Relaxed structures from a DFT study of CH3C(CH)C(CH2)CH2 adsorbed on Al-terminated RuAl(100)

They can include metastable forms and reference structures, such as a clean host or a free molecule. Learned potentials proposed many of the starting structures, and made any amorphous part.

A slab (Al48C6H8Ru36), relaxed in rev-vdW-DF2 with the first 48 atoms held:
98
Lattice="10.7907 0 0 -4.1503 9.9606 0 0 0 27.5" pbc="T T F"
Al 0 0 6
Al 4.15 0.83 6
Al 8.3 1.66 6
Al 1.66 2.49 6
Al 5.81 3.32 6
Al -0.83 4.15 6
Al 3.32 4.98 6
Al 7.471 5.81 6
Al 0.83 6.64 6
Al 4.98 7.471 6
Al -1.66 8.3 6
Al 2.49 9.131 6
Ru 2.075 0.415 7.496
Ru 6.225 1.245 7.496
Ru -0.415 2.075 7.496
Ru 3.735 2.905 7.496
Ru 7.886 3.735 7.496
Ru 1.245 4.565 7.496
Ru 5.395 5.395 7.496
Ru -1.245 6.225 7.496
Ru 2.905 7.056 7.496
Ru 7.055 7.886 7.496
Ru 0.415 8.716 7.496
Ru 4.565 9.546 7.496
Al 0 0 8.993
Al 4.15 0.83 8.993
Al 8.3 1.66 8.993
Al 1.66 2.49 8.993
Al 5.81 3.32 8.993
Al -0.83 4.15 8.993
Al 3.32 4.98 8.993
Al 7.471 5.81 8.993
Al 0.83 6.64 8.993
Al 4.98 7.471 8.993
Al -1.66 8.3 8.993
Al 2.49 9.131 8.993
Ru 2.075 0.415 10.489
Ru 6.225 1.245 10.489
Ru -0.415 2.075 10.489
Ru 3.735 2.905 10.489
Ru 7.886 3.735 10.489
Ru 1.245 4.565 10.489
Ru 5.395 5.395 10.489
Ru -1.245 6.225 10.489
Ru 2.905 7.056 10.489
Ru 7.055 7.886 10.489
Ru 0.415 8.716 10.489
Ru 4.565 9.546 10.489
Al 0.015 0.008 11.974
Al 4.146 0.826 11.989
Al 8.308 1.664 11.969
Al 1.644 2.488 11.987
Al 5.809 3.323 11.972
Al -0.825 4.15 11.975
Al 3.319 4.987 11.987
Al 7.461 5.805 11.971
Al 0.831 6.647 11.981
Al 4.979 7.459 11.972
Al -1.653 8.314 11.976
Al 2.488 9.112 11.97
Ru 6.22 1.23 13.492
Ru -0.407 2.077 13.541
Ru 3.709 2.909 13.487
Ru 7.877 3.733 13.53
Ru 1.266 4.558 13.543
Ru -1.256 6.234 13.519
Ru 2.913 7.031 13.54
Ru 7.058 7.884 13.515
Ru 4.576 9.542 13.508
Ru 2.102 0.442 13.552
Ru 5.379 5.38 13.551
Ru 0.413 8.75 13.558
Al 0.021 0.004 14.783
Al 8.287 1.651 14.78
Al 5.767 3.272 14.786
Al -0.82 4.158 14.774
Al 7.455 5.806 14.796
Al 0.826 6.647 14.773
Al 4.982 7.468 14.792
Al -1.661 8.326 14.798
Al 2.502 9.121 14.78
Al 4.15 0.895 15.027
Al 1.675 2.491 14.964
Al 3.322 4.946 14.986
C 4.631 1.474 16.897
C 1.829 2.662 17.123
C 3.152 4.765 17.164
H 5.541 0.983 17.291
H 0.91 3.233 17.309
C 3.047 3.359 17.338
H 2.242 5.353 17.335
H 1.794 1.631 17.485
H 4.058 5.25 17.537
C 4.268 2.565 17.63
H 5.582 4.016 18.587
C 5.076 3.061 18.811
H 5.847 2.326 19.078
H 4.44 3.242 19.693

A slab (Al48C6H8Ru36), relaxed in rev-vdW-DF2 with the first 48 atoms held:
98
Lattice="10.7907 0 0 -4.1503 9.9606 0 0 0 27.5" pbc="T T F"
Al 0 0 6
Al 4.15 0.83 6
Al 8.3 1.66 6
Al 1.66 2.49 6
Al 5.81 3.32 6
Al -0.83 4.15 6
Al 3.32 4.98 6
Al 7.471 5.81 6
Al 0.83 6.64 6
Al 4.98 7.471 6
Al -1.66 8.3 6
Al 2.49 9.131 6
Ru 2.075 0.415 7.496
Ru 6.225 1.245 7.496
Ru -0.415 2.075 7.496
Ru 3.735 2.905 7.496
Ru 7.886 3.735 7.496
Ru 1.245 4.565 7.496
Ru 5.395 5.395 7.496
Ru -1.245 6.225 7.496
Ru 2.905 7.056 7.496
Ru 7.055 7.886 7.496
Ru 0.415 8.716 7.496
Ru 4.565 9.546 7.496
Al 0 0 8.993
Al 4.15 0.83 8.993
Al 8.3 1.66 8.993
Al 1.66 2.49 8.993
Al 5.81 3.32 8.993
Al -0.83 4.15 8.993
Al 3.32 4.98 8.993
Al 7.471 5.81 8.993
Al 0.83 6.64 8.993
Al 4.98 7.471 8.993
Al -1.66 8.3 8.993
Al 2.49 9.131 8.993
Ru 2.075 0.415 10.489
Ru 6.225 1.245 10.489
Ru -0.415 2.075 10.489
Ru 3.735 2.905 10.489
Ru 7.886 3.735 10.489
Ru 1.245 4.565 10.489
Ru 5.395 5.395 10.489
Ru -1.245 6.225 10.489
Ru 2.905 7.056 10.489
Ru 7.055 7.886 10.489
Ru 0.415 8.716 10.489
Ru 4.565 9.546 10.489
Al -0.004 0.015 11.987
Al 4.141 0.819 11.976
Al 8.303 1.655 11.976
Al 1.659 2.474 11.974
Al 5.812 3.331 11.972
Al -0.831 4.142 11.969
Al 3.33 4.986 11.972
Al 7.467 5.81 11.972
Al 0.847 6.649 11.97
Al 4.974 7.469 11.986
Al -1.658 8.306 11.989
Al 2.485 9.127 11.981
Ru 6.213 1.252 13.519
Ru -0.413 2.067 13.541
Ru 3.738 2.903 13.515
Ru 7.885 3.744 13.531
Ru 1.252 4.557 13.508
Ru -1.233 6.236 13.491
Ru 2.931 7.058 13.54
Ru 7.042 7.908 13.486
Ru 4.581 9.529 13.543
Ru 2.061 0.38 13.552
Ru 5.404 5.417 13.553
Ru 0.383 8.704 13.557
Al 4.127 0.821 14.798
Al 8.297 1.648 14.774
Al 1.665 2.47 14.782
Al 5.809 3.336 14.796
Al -0.827 4.167 14.78
Al 3.323 4.98 14.792
Al 7.5 5.87 14.787
Al 0.844 6.633 14.779
Al 2.483 9.132 14.773
Al 5.011 7.482 14.987
Al -1.719 8.276 15.025
Al -4.144 9.946 14.964
C -2.072 7.599 16.891
C 6.556 9.734 17.121
C 5.11 7.715 17.165
H 9.832 0.407 17.314
H -1.273 6.939 17.279
H 4.223 8.336 17.335
C 6.373 8.342 17.335
H 0.86 0.194 17.48
H 5.003 6.692 17.539
C 7.569 7.509 17.62
H 6.741 5.707 18.519
C 7.41 6.545 18.779
H -2.406 6.121 19.056
H 6.972 7.04 19.66

A slab (Al48C6H8Ru36), relaxed in rev-vdW-DF2 with the first 48 atoms held:
98
Lattice="10.7907 0 0 -4.1503 9.9606 0 0 0 27.5" pbc="T T F"
Al 0 0 6
Al 4.15 0.83 6
Al 8.3 1.66 6
Al 1.66 2.49 6
Al 5.81 3.32 6
Al -0.83 4.15 6
Al 3.32 4.98 6
Al 7.471 5.81 6
Al 0.83 6.64 6
Al 4.98 7.471 6
Al -1.66 8.3 6
Al 2.49 9.131 6
Ru 2.075 0.415 7.496
Ru 6.225 1.245 7.496
Ru -0.415 2.075 7.496
Ru 3.735 2.905 7.496
Ru 7.886 3.735 7.496
Ru 1.245 4.565 7.496
Ru 5.395 5.395 7.496
Ru -1.245 6.225 7.496
Ru 2.905 7.056 7.496
Ru 7.055 7.886 7.496
Ru 0.415 8.716 7.496
Ru 4.565 9.546 7.496
Al 0 0 8.993
Al 4.15 0.83 8.993
Al 8.3 1.66 8.993
Al 1.66 2.49 8.993
Al 5.81 3.32 8.993
Al -0.83 4.15 8.993
Al 3.32 4.98 8.993
Al 7.471 5.81 8.993
Al 0.83 6.64 8.993
Al 4.98 7.471 8.993
Al -1.66 8.3 8.993
Al 2.49 9.131 8.993
Ru 2.075 0.415 10.489
Ru 6.225 1.245 10.489
Ru -0.415 2.075 10.489
Ru 3.735 2.905 10.489
Ru 7.886 3.735 10.489
Ru 1.245 4.565 10.489
Ru 5.395 5.395 10.489
Ru -1.245 6.225 10.489
Ru 2.905 7.056 10.489
Ru 7.055 7.886 10.489
Ru 0.415 8.716 10.489
Ru 4.565 9.546 10.489
Al 4.159 0.83 11.98
Al 8.289 1.658 11.99
Al 1.664 2.483 11.962
Al 5.816 3.321 11.983
Al -0.842 4.156 11.961
Al 3.329 4.992 11.971
Al 7.466 5.803 11.983
Al 0.84 6.651 11.969
Al 4.992 7.46 11.989
Al -1.665 8.305 11.977
Al 2.473 9.136 11.986
Al 6.643 9.948 11.973
Ru 2.067 0.415 13.534
Ru -0.429 2.077 13.482
Ru 3.728 2.908 13.519
Ru 1.245 4.565 13.5
Ru 5.397 5.41 13.547
Ru -1.24 6.228 13.51
Ru 2.926 7.084 13.538
Ru 0.423 8.722 13.54
Ru 4.544 9.528 13.483
Ru 6.253 1.24 13.56
Ru 7.896 3.7 13.556
Ru 7.043 7.884 13.566
Al 10.731 0.023 14.788
Al 4.163 0.838 14.788
Al 1.631 2.487 14.779
Al 5.811 3.317 14.799
Al -0.824 4.145 14.777
Al 3.316 4.996 14.774
Al 7.481 5.789 14.793
Al 0.847 6.642 14.77
Al -1.658 8.301 14.797
Al 8.324 1.597 15.023
Al 4.973 7.496 14.985
Al 2.506 9.143 14.964
C 9.016 1.242 16.885
C 2.729 9.048 17.119
C 4.739 7.591 17.166
H 9.679 2.04 17.268
H 4.113 6.708 17.338
H 2.093 8.177 17.317
C 4.121 8.858 17.332
H 6.464 0.033 17.48
H 5.762 7.477 17.535
C 9.111 0.09 17.61
H 6.759 9.209 18.505
C 5.93 9.892 18.763
H -0.274 0.903 19.028
H 5.44 9.468 19.653
